Relaxed surfaces of Ba3In2Cu2O5Se2 (I4/mmm)

Miller indices refer to the conventional cell with roughly a = 4.2 Å, c = 28.0 Å. A slab's termination, or an adsorbate's site, needn't be the most stable one. Unless it was free, the lattice is the bulk crystal's, which may come from another functional.

A (001) slab (6 Ba, 4 Cu, 4 In, 10 O and 4 Se atoms), relaxed in r2SCAN:
28
Lattice="5.9795 0 0 0 5.9795 0 0 0 29.8437" pbc="T T F"
Cu 1.495 1.495 8.482
Cu 1.495 4.485 8.482
Se 3.109 0 9.014
Se 5.86 2.99 9.014
Ba 5.938 0 10.887
Ba 3.031 2.99 10.887
O 1.495 1.495 12.508
O 1.495 4.485 12.508
O 4.485 1.495 12.655
O 4.485 4.485 12.655
In 2.966 0 12.854
In 0.024 2.99 12.854
O 2.837 0 14.922
Ba 5.972 0 14.922
O 0.152 2.99 14.922
Ba 2.998 2.99 14.922
In 2.966 0 16.99
In 0.024 2.99 16.99
O 4.485 1.495 17.189
O 4.485 4.485 17.189
O 1.495 1.495 17.336
O 1.495 4.485 17.336
Ba 5.938 0 18.957
Ba 3.031 2.99 18.957
Se 3.109 0 20.83
Se 5.86 2.99 20.83
Cu 1.495 1.495 21.361
Cu 1.495 4.485 21.361

A (001) slab (3 Ba, 2 Cu, 2 In, 5 O and 2 Se atoms), relaxed in r2SCAN with the first 5 atoms held:
14
Lattice="4.2281 0 0 0 4.2281 0 0 0 27.7709" pbc="T T F"
Se 0 0 11.473
Cu 2.114 0 12.849
Cu 0 2.114 12.849
Se 2.114 2.114 14.225
Ba 0 0 15.838
In 0 0 7.951
O 2.114 0 8.231
O 0 2.114 8.231
Ba 2.114 2.114 9.817
O 2.114 0 17.56
O 0 2.114 17.56
In 2.114 2.114 17.923
Ba 0 0 19.699
O 2.114 2.114 19.987

A (105) slab (24 Ba, 16 Cu, 16 In, 40 O and 16 Se atoms), relaxed in r2SCAN with the first 46 atoms held:
112
Lattice="8.4563 0 0 -2.1141 17.5772 0 0 0 29.3127" pbc="T T F"
Cu 2.114 16.831 12.123
Cu 6.342 16.831 12.123
Ba 0 2.913 12.231
Ba 4.228 2.913 12.231
O 2.114 10.553 12.69
O 6.342 10.553 12.69
Se 2.114 0.353 12.95
Se 6.342 0.353 12.95
O 2.114 7.407 12.967
O 6.342 7.407 12.967
Se 2.114 14.46 12.984
Se 6.342 14.46 12.984
O 2.114 4.26 13.245
O 6.342 4.26 13.245
Ba 0 11.9 13.703
Ba 4.228 11.9 13.703
Cu 0 15.56 13.812
Cu 4.228 15.56 13.812
In 2.114 9.063 14.214
In 6.342 9.063 14.214
O 0 9.282 14.379
O 4.228 9.282 14.379
Ba 0 6.135 14.656
Ba 4.228 6.135 14.656
O 0 2.989 14.934
O 4.228 2.989 14.934
In 2.114 3.208 15.099
In 6.342 3.208 15.099
Cu 2.114 14.288 15.501
Cu 6.342 14.288 15.501
Ba 0 0.371 15.609
Ba 4.228 0.371 15.609
O 2.114 8.011 16.068
O 6.342 8.011 16.068
O 2.114 4.864 16.345
O 6.342 4.864 16.345
Se 0 15.388 16.328
Se 4.228 15.388 16.328
Se 2.114 11.917 16.362
Se 6.342 11.917 16.362
O 2.114 1.717 16.623
O 6.342 1.717 16.623
Ba 0 9.357 17.081
Ba 4.228 9.357 17.081
Cu 0 13.017 17.19
Cu 4.228 13.017 17.19
O 4.228 7.941 8.048
O 0 8.169 7.953
In 2.141 8.264 8.404
In 6.315 8.266 8.403
Ba 0 11.301 8.359
Ba -0.002 5.434 8.825
Ba 4.23 5.387 8.837
Cu -0.021 1.638 9.322
Cu 4.251 1.64 9.322
O 1.886 12.97 9.251
O 6.57 12.971 9.251
Se 2.11 2.843 9.438
Se 6.347 2.86 9.437
Se 2.128 16.889 9.622
Se 6.328 16.886 9.62
O 2.097 6.6 9.722
O 6.359 6.606 9.724
Ba 4.228 14.129 9.651
O 1.959 9.766 9.785
O 6.498 9.769 9.784
Cu 2.113 0.437 10.34
Ba 0 14.451 10.314
Cu 6.344 0.327 10.413
In 2.147 11.609 10.814
In 6.309 11.61 10.815
O 0 11.705 11.048
O 4.228 11.848 11.057
Ba -0.001 8.802 11.433
Ba 4.229 8.833 11.357
O 0 5.511 11.479
O 4.228 5.528 11.48
In 2.112 5.753 11.704
In 6.344 5.753 11.703
In 2.116 6.517 17.609
In 6.341 6.518 17.609
O 0 6.743 17.832
O 4.228 6.759 17.833
Ba 4.229 3.469 17.88
Ba -0.001 3.438 17.956
O 0 0.422 18.256
O 4.228 0.566 18.265
In 2.081 0.661 18.498
In 6.375 0.66 18.498
Cu 6.341 11.944 18.899
Cu 2.115 11.833 18.973
Ba 2.114 15.397 18.998
O 2.269 2.504 19.527
O 6.187 2.502 19.529
O 2.131 5.67 19.591
O 6.326 5.664 19.588
Se -0.014 12.959 19.691
Se 4.242 12.962 19.693
Ba 6.342 15.718 19.661
Se 2.118 9.427 19.875
Se 6.338 9.41 19.876
Cu -0.022 10.63 19.991
Cu 4.249 10.633 19.991
O 0.228 16.878 20.061
O 4 16.877 20.061
Ba 4.23 6.837 20.488
Ba -0.001 6.884 20.476
In 2.087 4.007 20.908
In 6.369 4.004 20.91
Ba 4.228 0.97 20.954
O 0 4.33 21.265
O 4.228 4.102 21.36

A (103) slab (18 Ba, 12 Cu, 12 In, 30 O and 12 Se atoms), relaxed in r2SCAN:
84
Lattice="8.4563 0 0 -2.1141 15.4094 0 0 0 27.3602" pbc="T T F"
Se -0.154 3.688 8.328
Se 4.025 3.748 8.335
Ba -0.005 12.876 8.38
O -0.008 9.959 8.628
O 4.22 9.648 8.758
O -1.915 14.786 8.845
O 1.883 14.788 8.844
Ba 6.323 0.6 8.921
In 2.147 10.025 9.085
In 6.295 10.022 9.086
Cu 6.139 4.102 9.273
Ba 2.089 1.03 9.434
Cu 1.893 4.242 9.37
Ba -0.011 7.238 9.964
Ba 4.214 7.217 9.954
O 1.969 11.786 10.103
O 6.475 11.778 10.11
O 2.08 8.582 10.596
O 6.358 8.575 10.594
Cu -0.32 3.491 10.708
In 2.153 13.813 10.683
In 6.289 13.804 10.68
Cu 4.101 3.668 10.785
O 4.223 14.193 10.838
O -0.009 13.946 10.875
Se 6.315 5.136 11.487
Se 2.147 5.151 11.551
Ba 4.221 11.247 11.922
Ba 0 11.201 11.956
Se 4.247 1.628 12.095
Se 0.069 1.686 12.202
Cu 6.336 2.904 12.576
O -0.003 8.088 12.615
O 4.229 8.1 12.649
Cu 2.216 2.91 12.743
In 2.108 8.271 12.738
In 6.347 8.28 12.738
O 2.174 13.172 12.752
O 6.28 13.173 12.755
Ba -0.006 14.735 13.378
Ba 4.241 14.822 13.413
O 2.114 10.189 13.68
O 6.342 10.189 13.68
Ba -0.013 5.555 13.947
Ba 4.234 5.643 13.982
Cu 4.126 2.058 14.617
O 2.054 7.206 14.608
O 6.404 7.205 14.605
In 2.121 12.107 14.622
In 6.337 12.098 14.622
O -0.001 12.278 14.711
O 4.231 12.29 14.745
Cu 0.006 2.064 14.784
Se 6.273 3.282 15.158
Se 2.095 3.34 15.265
Ba 0.007 9.13 15.438
Ba 4.228 9.177 15.404
Se 2.082 15.227 15.809
Se -2.087 15.242 15.873
O 0.005 6.184 16.522
O 4.237 6.432 16.486
Cu 2.241 1.3 16.576
Cu 6.662 1.477 16.653
In 2.075 6.564 16.677
In 6.396 6.574 16.68
O 2.148 11.796 16.764
O 6.327 11.803 16.766
O 6.21 8.599 17.25
O 2.259 8.591 17.257
Ba 4.239 13.139 17.397
Ba 0.014 13.161 17.407
Ba 4.253 3.938 17.926
Cu 4.449 0.726 17.99
Cu 0.203 0.866 18.087
In 2.082 10.353 18.275
In 6.39 10.355 18.275
Ba 0.019 4.368 18.44
O 2.346 5.59 18.517
O 6.144 5.591 18.515
O 0.008 10.73 18.602
O 4.236 10.418 18.733
Se 2.317 1.22 19.025
Se 6.496 1.28 19.032
Ba 4.233 7.502 18.98

A (101) slab (9 Ba, 6 Cu, 6 In, 15 O and 6 Se atoms), relaxed in r2SCAN with the first 14 atoms held:
42
Lattice="4.2281 0 0 -2.1141 14.202 0 0 0 27.8521" pbc="T T F"
Se 0 4.953 12.081
Cu 2.114 6.314 12.286
Ba 0 9.27 12.731
O 2.114 10.937 12.982
Ba 0 13.258 13.331
O 0 1.377 13.681
Ba 2.114 3.044 13.931
Cu 0 6 14.376
Se 2.114 7.36 14.581
O 0 10.622 15.072
In 2.114 10.893 15.113
O 2.114 12.943 15.422
In 0 0.791 15.73
O 2.114 1.062 15.771
Se 0 5.887 7.867
Ba 0 9.997 8.55
Cu 2.114 6.676 8.654
O 2.114 11.516 8.768
O 0 1.813 9.445
Ba 2.114 3.482 9.494
Ba 0 13.849 9.495
Cu 0 6.489 10.213
Se 2.114 8.206 10.496
O 0 11.333 10.844
In 2.114 11.458 10.915
O 2.114 13.543 11.27
In 0 1.445 11.542
O 2.114 1.631 11.536
Se 0 4.217 16.13
Cu 2.114 5.75 16.447
Ba 0 8.632 17.002
O 2.114 10.227 17.141
Ba 0 12.552 17.465
O 0 1.048 17.883
Cu 0 5.634 18.061
Ba 2.114 2.527 18.159
Se 2.114 6.44 18.805
O 2.114 12.416 19.136
O 0 10.094 19.248
In 2.114 10.359 19.269
In 0 0.13 19.799
O 2.114 0.573 19.958
